Relaxed structures: amorphous Si54La40Sr6 oxynitride with 10% N

A learned potential made each cell by melting and quenching, and DFT then relaxed it at 0 K.

A cell of the glass, with its volume free (La14N6O54Si20Sr2), relaxed in r2SCAN+rVV10:
96
Lattice="11.1583 0 0 0 11.1583 0 0 0 11.1583" pbc="T T T"
O 7.236 9.124 0.085
Si 5.669 0.878 0.53
N 4.503 2.142 0.48
O 1.916 1.88 0.629
Si 6.303 5.979 0.573
O 5.261 7.237 0.682
O 10.06 1.05 0.959
O 10.176 3.791 0.992
O 7.052 1.545 1.135
Si 4.129 3.705 1.098
O 5.499 4.654 1.189
N 10.996 8.55 1.267
O 5.135 10.736 1.351
O 7.526 6.284 1.542
O 2.574 8.493 1.61
Si 10.173 2.409 1.817
La 9.714 6.099 1.911
La 3.601 6.418 2.063
O 1.227 11.091 2.142
Si 1.781 1.462 2.256
Si 1.139 8.125 2.294
Sr 6.749 8.768 2.393
N 3.234 3.992 2.48
Si 7.644 1.154 2.606
O 0.458 2.368 2.723
O 1.139 6.496 2.685
O 8.081 10.777 2.699
N 8.868 2.277 2.938
La 10.24 10.132 3.248
O 3.013 1.416 3.279
O 9 7.915 3.484
O 4.619 8.042 3.487
La 3.28 10.159 3.596
O 6.383 1.373 3.666
O 9.925 4.56 3.719
O 1.033 8.914 3.71
La 1.179 4.457 3.883
Si 8.859 3.419 4.212
O 4.676 5.585 4.263
La 4.807 3.295 4.449
Si 5.111 7.066 4.705
O 7.437 3.856 4.807
O 6.754 7.304 4.76
Si 8.404 7.551 4.959
O 5.775 10.301 5.067
Si 6.456 0.588 5.152
O 10.772 0.15 5.455
O 8.061 0.54 5.503
O 9.675 2.641 5.455
O 9.124 6.388 5.794
N 2.505 10.646 5.75
O 8.503 8.855 5.92
O 1.329 5.138 6.03
Si 9.486 1.102 6.061
O 5.579 1.571 6.101
O 4.448 7.545 6.073
O 3.015 3.123 6.302
Si 0.946 10.583 6.322
O 0.493 9.11 6.8
Si 1.841 3.991 7.013
La 6.264 8.758 7.003
La 8.516 4.52 7.212
La 3.694 0.695 7.384
O 0.604 3.017 7.551
O 6.78 6.107 7.593
Sr 2.69 8.066 7.567
O 1.064 0.401 7.716
N 9.602 1.189 7.696
La 9.914 7.876 7.681
O 4.505 9.856 8.137
Si 0.003 1.581 8.152
O 10.203 5.687 8.245
O 2.28 4.74 8.467
O 4.894 4.553 8.723
O 7.842 8.906 8.705
Si 5.772 5.979 8.837
O 4.805 7.267 8.965
O 8.843 3.48 9.304
O 3.171 2.49 9.35
Si 3.491 4.121 9.374
O 0.04 1.721 9.754
O 0.753 8.53 9.754
La 10.944 4.298 9.872
La 8.502 1.377 10.015
O 6.079 0.471 10.168
O 6.68 5.739 10.184
Si 8.438 9.076 10.207
O 9.47 10.335 10.212
O 3.034 0.053 10.255
O 9.435 7.748 10.38
La 4.954 9.336 10.417
Si 3.16 1.568 10.75
O 3.341 4.507 10.949
Si 11.036 7.769 10.882
La 0.58 10.781 10.928
O 0.186 6.21 11.156

A cell of the glass, with its volume free (La16N6O57Si20Sr2), relaxed in r2SCAN+rVV10:
101
Lattice="11.4444 0 0 0 11.4444 0 0 0 11.4444" pbc="T T T"
O 0.002 5.435 0.022
O 7.927 1.104 0.107
O 8.454 3.633 0.18
O 0.054 7.981 0.502
O 3.133 4.174 0.637
Si 1.478 8.869 0.576
Si 11.124 2.218 0.932
N 2.87 7.943 0.857
Si 7.433 11.179 0.908
N 0.695 0.91 0.969
O 7.063 7.778 1.077
Si 8.235 2.369 1.155
La 4.37 1.971 1.351
O 5.888 11.304 1.378
Si 11.397 5.128 1.656
Sr 9.38 8.549 1.732
O 9.704 2 1.794
O 0.206 3.53 1.8
O 1.143 9.813 1.891
O 9.875 5.668 2.077
O 8.451 10.777 2.083
Si 1.47 11.441 2.13
O 3.114 0.053 2.167
O 7 2.445 2.161
La 4.646 9.476 2.299
La 3.175 5.475 2.556
O 0.985 5.89 2.583
O 7.481 5.457 3.273
N 3.862 3.299 3.397
Si 9.09 5.379 3.492
O 0.815 0.311 3.604
O 4.603 7.158 3.704
O 6.577 9.155 3.738
O 10.282 9.014 4.001
O 9.486 3.984 4.114
O 3.115 9.217 4.289
La 7.121 3.05 4.395
La 10.79 2.085 4.465
O 9.401 6.618 4.528
La 8.234 10.676 4.513
O 8.64 1.462 4.633
La 6.803 7.229 4.845
Si 3.797 7.898 4.933
Si 3.685 2.859 4.985
La 0.907 9.919 4.984
Si 9.928 8.009 5.232
O 2.78 6.737 5.493
O 2.586 1.642 5.611
O 5.109 2.294 5.616
O 8.57 8.598 5.921
O 4.857 8.385 6.067
O 10.543 11.261 6.054
O 6.597 11.379 6.098
N 2.986 3.945 6.212
O 0.335 3.092 6.259
O 11.106 7.97 6.325
O 7.396 4.26 6.469
La 4.206 11.246 6.608
Si 1.816 2.703 6.724
Si 3.068 5.592 6.709
O 2.259 10.069 6.94
O 4.641 5.779 7.153
O 7.699 6.655 7.428
Si 10.137 11.152 7.62
La 5.468 3.443 7.711
Si 8.031 5.086 7.729
Si 7.025 11.302 7.679
O 1.983 5.963 7.827
O 8.549 10.617 7.794
O 9.52 4.666 8.184
O 5.913 10.251 8.247
O 7.143 1.365 8.29
O 4.301 1.495 8.303
La 5.395 7.763 8.283
La 1.457 8.369 8.306
N 1.766 2.286 8.367
O 10.917 9.966 8.443
O 10.315 1.056 8.481
La 9.185 8.169 8.466
Sr 0.383 4.488 8.872
O 7.139 4.594 9.049
Si 3.193 2.212 9.266
O 11.242 7.039 9.372
La 8.783 2.535 9.459
O 3.74 3.806 9.511
O 3.424 7.991 9.484
O 7.144 7.848 9.829
La 0.798 0.487 10.02
O 1.44 9.696 10.618
O 3.008 1.461 10.667
O 10.877 2.499 10.785
N 4.726 6.152 10.93
Si 10.859 6.87 10.928
Si 4.247 4.529 10.955
O 9.278 7.047 11.002
Si 3.912 7.643 11.014
Si 6.747 8.631 11.192
O 5.12 8.849 11.21
O 7.591 10.02 11.179
O 5.571 3.672 11.38
La 7.199 5.565 11.426

A cell of the glass, with its volume free (La14N6O55Si20Sr3), relaxed in r2SCAN+rVV10:
98
Lattice="11.2397 0 0 0 11.2397 0 0 0 11.2397" pbc="T T T"
O 0.948 5.949 0.007
La 5.951 0.079 0.435
Sr 5.19 7.576 0.366
O 8.172 0.97 0.704
La 4.33 3.6 0.91
O 6.838 6.046 0.954
O 0.274 3.878 1.363
Si 2.843 9.622 1.38
N 1.229 10.025 1.441
O 6.52 3.326 1.849
O 3.099 8.046 1.841
O 9.857 10.333 1.922
Sr 1.562 1.284 2.043
O 9.012 3.973 2.18
N 3.974 10.534 2.26
La 1.42 6.296 2.379
Si 7.081 6.634 2.427
O 3.066 4.677 2.47
O 8.524 7.404 2.496
Si 0.01 9.812 2.531
O 6.325 0.431 2.7
Si 10.547 3.622 2.689
O 5.877 7.649 2.841
O 4.07 1.866 3.047
Si 7.538 3.865 2.98
La 8.649 0.593 3.145
O 10.628 2.074 3.05
O 10.895 8.289 3.106
Si 4.79 0.397 3.289
O 7.162 5.354 3.486
Si 9.351 8.085 3.703
O 11.156 4.673 3.754
O 0.242 10.81 3.856
La 4.12 8.696 4.061
O 7.802 2.805 4.168
O 8.618 9.412 4.284
O 2.061 7.121 4.49
La 3.709 3.675 4.678
O 9.471 6.901 4.849
O 4.978 10.975 4.792
O 2.385 10.046 5.191
Si 0.817 10.369 5.331
O 4.272 6.538 5.416
O 5.778 4.426 5.732
O 6.873 6.951 5.724
O 3.038 2.126 5.885
Si 2.64 6.609 5.897
O 11.149 9.201 5.923
Si 8.478 6.685 6.139
La 11.059 4.831 6.152
Si 5.625 5.958 6.153
O 2.239 5.076 6.283
La 7.328 9.712 6.262
O 0.703 0.397 6.407
O 8.228 0.681 6.458
La 7.663 3.159 6.496
La 3.487 0.223 6.879
O 10.656 2.72 6.934
N 8.745 5.205 6.851
O 5.209 8.852 6.974
O 2.34 7.505 7.185
O 8.806 7.921 7.151
Si 0.082 1.392 7.546
N 5.256 6.138 7.828
La 0.049 8.61 8.018
Si 8.443 0.618 8.109
O 11.224 6.253 8.177
Si 5.299 7.836 8.208
O 5.38 3.422 8.291
O 10.124 0.581 8.382
O 5.176 0.746 8.459
O 1.339 1.627 8.598
O 2.328 10.167 8.553
N 7.852 10.392 8.616
N 7.683 2 8.753
Si 5.97 2.014 8.994
Si 5.541 4.9 9.031
O 6.734 7.919 9.033
La 2.198 5.965 9.065
La 8.941 6.202 9.166
O 4.12 8.118 9.308
O 7.044 4.873 9.607
Si 2.82 9.139 9.652
Si 7.73 9.121 9.669
O 1.619 8.094 9.886
O 9.227 8.484 9.901
O 1.141 3.754 10.018
Si 1.431 2.104 10.188
O 4.401 5.154 10.187
O 5.781 2.247 10.617
O 9.911 4.562 10.581
Sr 10.027 10.867 10.915
O 0.254 1.464 11.061
O 2.808 2.044 11.051
La 8.062 3.125 11.143
Si 0.184 4.544 11.106
O 6.944 9.391 11.071
O 3.442 9.759 11.051

A cell of the glass, with its volume free (La15N7O56Si21Sr2), relaxed in r2SCAN+rVV10:
101
Lattice="11.2813 0 0 0 11.2813 0 0 0 11.2813" pbc="T T T"
O 5.067 10.774 0.256
O 9 11.043 0.294
O 3.053 2.117 0.431
Si 4.567 2.766 0.431
O 2.536 6.599 0.667
O 7.525 7.583 0.836
O 9.113 5.379 0.909
La 5.072 6.573 0.925
O 4.393 4.286 0.978
La 1.851 4.401 0.967
O 0.231 10.723 1.107
O 0.044 2.702 1.166
O 5.627 2.055 1.434
O 0.015 7.695 1.464
Si 9.927 10.855 1.598
O 8.561 2.717 1.818
Si 8.196 6.425 1.781
Si 4.891 10.309 1.836
O 4.822 8.683 1.896
La 1.783 1.03 2.212
Si 10.112 2.511 2.198
La 2.366 8.313 2.313
O 3.405 10.749 2.333
O 6.944 5.546 2.442
O 10.165 0.875 2.613
Si 10.319 8.13 2.677
N 9.504 9.647 2.657
O 6.153 10.783 2.709
La 6.643 3.299 3.015
O 2.208 3.237 3.104
O 3.784 6.568 3.129
N 9.09 7.039 3.084
O 10.651 3.188 3.604
O 0.215 8.504 3.869
La 7.278 9.27 3.945
O 1.393 0.059 4.464
Si 2.541 3.452 4.635
O 4.169 3.71 4.758
La 10.358 10.745 4.82
N 8.389 3.183 4.957
Si 10.056 2.915 5.111
O 7.968 0.354 5.183
La 8.775 5.882 5.152
La 4.139 6.33 5.241
O 6.029 2.097 5.279
O 1.946 4.757 5.421
O 6.572 7.151 5.405
Si 0.64 7.939 5.393
O 2.286 7.918 5.392
N 11.137 6.486 5.547
O 2.29 2.196 5.579
Si 7.686 1.86 5.743
O 9.048 8.607 5.744
Si 2.23 0.579 5.771
O 10.42 1.521 5.809
O 3.665 11.099 5.965
Si 5.062 3.185 6.07
O 10.692 4.05 6.07
O 6.412 9.543 6.208
Si 0.554 5.181 6.26
O 5.744 4.575 6.481
N 0.214 9.11 6.578
Si 6.302 8.034 6.777
Si 9.904 8.838 7.134
La 5.769 0.167 7.222
O 1.547 0.347 7.233
O 7.517 1.893 7.38
O 4.486 2.454 7.383
O 8.313 5.309 7.446
N 4.753 7.764 7.37
La 2.571 9.37 7.43
O 0.937 5.275 7.837
O 7.364 7.719 8.033
O 9.284 10.026 8.043
O 9.894 7.488 8.136
Sr 10.554 0.854 8.24
Si 8.543 6.598 8.318
O 0.547 2.752 8.59
La 6.404 4.134 8.735
Si 4.43 7.334 8.982
O 2.806 7.532 9.012
O 4.103 10.798 8.979
Si 0.707 4.248 9.141
La 2.682 1.808 9.181
O 6.642 10.561 9.516
O 5.092 5.98 9.589
O 2.156 4.178 9.921
O 8.48 6.265 9.898
O 1.084 0.232 10.003
O 5.038 8.492 10.087
Si 5.143 10.137 10.055
O 5.178 2.613 10.197
O 8.295 3.683 10.208
N 10.909 4.967 10.225
La 8.466 9.088 10.23
O 10.895 9.261 10.251
La 0.918 7.223 10.372
Si 9.276 4.921 10.631
Si 0.783 10.215 10.89
Sr 7.381 1.481 11.146
O 2.033 9.275 11.252

A cell of the glass, with its volume free (La16N6O57Si20Sr2), relaxed in r2SCAN+rVV10:
101
Lattice="11.2806 0 0 0 11.2806 0 0 0 11.2806" pbc="T T T"
O 7.79 3.305 0.016
Si 7.15 9.287 0.071
O 11.015 4.356 0.202
Si 9.575 7.811 0.233
O 5.992 8.188 0.239
O 5.341 1.547 0.259
Si 5.02 0.001 0.371
Si 1.004 3.389 0.52
O 6.586 10.709 0.617
O 8.497 8.91 0.925
Si 3.52 5.01 1.093
O 10.998 10.569 1.185
O 2.069 4.315 1.36
O 0.534 2.144 1.529
O 4.669 3.934 1.507
La 8.972 5.021 1.501
O 10.32 7.248 1.528
La 7.629 1.555 1.798
O 2.537 8.851 1.839
O 4.177 10.875 1.751
O 3.523 6.389 1.953
O 9.473 2.889 2.477
Si 2.945 10.201 2.632
Si 0.057 10.623 2.732
O 6.934 3.889 2.802
La 1.106 7.045 2.81
La 5.31 8.145 2.759
Si 10.834 2.152 2.854
Si 5.351 3.466 2.915
O 7.369 6.779 2.907
O 1.638 11.125 2.927
O 5.336 1.868 3.036
O 10.749 5.244 3.196
O 6.712 9.841 3.288
N 10.444 0.609 3.538
La 8.722 8.592 3.498
O 11.004 9.239 3.48
O 0.379 2.888 4.098
O 4.711 4.316 4.141
N 3.699 9.781 4.1
O 7.808 1.173 4.304
Si 0.202 4.508 4.41
La 5.531 0.178 4.479
O 1.661 5.131 4.628
La 6.682 5.502 4.688
Si 9.215 0.564 4.836
O 1.573 8.059 4.801
O 5.71 7.701 4.974
O 9.696 7.088 5.266
Si 2.645 9.16 5.286
O 8.95 10.316 5.339
O 10.565 4.559 5.778
O 3.387 1.909 5.926
La 0.998 1.327 6.116
O 9.805 1.433 6.092
O 1.829 10.372 6.1
La 3.313 4.461 6.151
Sr 10.889 8.975 6.227
Si 9.704 5.868 6.309
O 8.159 5.316 6.453
Si 5.104 7.644 6.495
N 3.476 8.289 6.539
O 5.862 2.646 6.569
O 5.092 6.018 6.735
O 5.071 0.174 7.016
Si 4.586 1.773 7.078
La 8.107 3.032 7.292
O 6.102 8.41 7.509
O 2.154 5.906 7.637
Sr 7.355 10.563 7.56
O 1.489 3.21 7.666
Si 2.554 7.437 7.774
O 8.984 8.592 7.822
O 10.103 6.103 7.855
O 1.124 8.274 8.151
La 3.307 10.361 8.4
O 1.617 0.784 8.473
N 3.92 2.262 8.574
La 7.532 6.655 8.635
O 6.935 4.558 8.827
O 9.926 10.836 8.757
Si 2.231 2.297 8.864
O 3.579 7.865 8.946
O 7.439 1.735 9.131
O 9.651 3.095 9.193
La 0.284 4.856 9.168
Si 9.369 9.392 9.152
Si 0.784 8.363 9.832
O 7.802 9.452 9.844
Si 8.57 2.344 10.179
La 5.457 3.451 10.177
N 10.416 8.616 10.242
O 1.675 9.657 10.226
N 1.58 2.733 10.359
O 4.407 10.438 10.432
O 1.275 6.977 10.483
La 0.061 0.397 10.556
O 3.899 5.361 10.842
O 8.693 6.617 10.838
La 3.564 7.885 11.132
O 9.192 1.203 11.156

A cell of the glass, with its volume free (La14N6O55Si20Sr3), relaxed in r2SCAN+rVV10:
98
Lattice="11.1165 0 0 0 11.1165 0 0 0 11.1165" pbc="T T T"
O 4.757 1.656 0
Si 5.996 5.576 0.195
O 5.64 9.375 0.235
Si 6.318 1.256 0.287
O 7.302 2.596 0.336
O 9.151 4.439 0.322
Si 4.581 8.181 0.585
N 8.466 9.583 0.562
O 9.785 0.824 0.666
La 2.518 5.931 0.812
O 5.552 6.908 1.024
Si 9.943 10.377 0.955
Si 7.991 3.806 1.201
O 2.813 3.607 1.279
Si 6.928 9.872 1.316
O 6.733 4.815 1.436
O 2.013 10.359 1.374
N 6.443 0.362 1.725
O 9.464 7.002 1.786
La 3.398 1.048 1.902
O 3.636 8.178 1.888
O 1.005 6.905 2.227
O 10.563 9.823 2.332
O 6.724 8.899 2.628
O 8.478 3.317 2.713
Si 10.648 6.446 2.716
O 4.835 2.852 2.758
Si 3.463 3.758 2.791
O 10.629 4.812 2.875
O 3.738 5.336 3.046
La 1.482 9.051 3.35
La 5.333 7.049 3.54
La 6.643 1.873 3.773
N 2.434 2.898 3.807
Si 9.665 3.868 3.784
La 8.873 8.781 3.782
O 3.385 10.792 3.796
O 10.632 2.546 4.079
O 10.462 7.106 4.193
O 7.322 6.452 4.409
Si 1.068 2.727 4.703
O 10.999 9.815 4.994
O 5.851 10.901 4.993
O 4.308 8.798 5.126
Si 4.294 10.447 5.051
N 9.021 4.43 5.232
O 8.11 0.785 5.304
O 5.495 2.968 5.536
O 1.972 7.63 5.45
O 1.23 1.333 5.619
Si 7.904 5.64 5.671
O 0.855 3.915 5.809
O 4.279 6.36 5.992
N 7.908 9.201 5.951
Si 7.227 10.727 6.03
Sr 3.298 4.088 6.061
Si 3.43 7.74 6.087
O 3.655 0.008 6.394
La 11.079 6.172 6.383
Si 11.004 9.904 6.59
La 9.728 2.127 6.66
O 6.738 5.04 6.699
O 8.549 6.767 6.725
Si 2.199 0.713 6.804
Si 6.178 3.458 6.903
O 1.347 10.503 7.245
O 9.956 10.967 7.224
Si 7.892 8.22 7.332
O 11.016 8.444 7.31
O 7.465 2.662 7.404
O 6.694 10.98 7.535
O 3.601 8.325 7.601
O 2.575 1.878 7.827
O 6.336 8.044 7.898
O 4.983 3.793 8.002
O 1.917 5.997 8.142
La 4.989 6.288 8.394
N 10.354 5.404 8.636
O 8.667 8.62 8.723
O 9.772 2.082 8.95
La 1.63 8.464 8.886
La 5.13 10.072 8.88
Sr 8.345 4.073 9.119
Si 0.764 5.525 9.269
La 8.863 11.082 9.354
La 3.362 2.923 9.81
O 2.67 10.282 9.887
O 6.694 0.418 10.07
O 7.001 5.983 10.102
O 1.506 4.368 10.171
O 3.854 7.72 10.324
O 0.727 6.807 10.391
O 4.661 4.958 10.638
La 9.268 7.143 10.572
O 0.066 10.067 10.756
O 1.744 1.307 10.995
Si 1.587 10.804 10.995
Sr 10.93 2.752 11.066
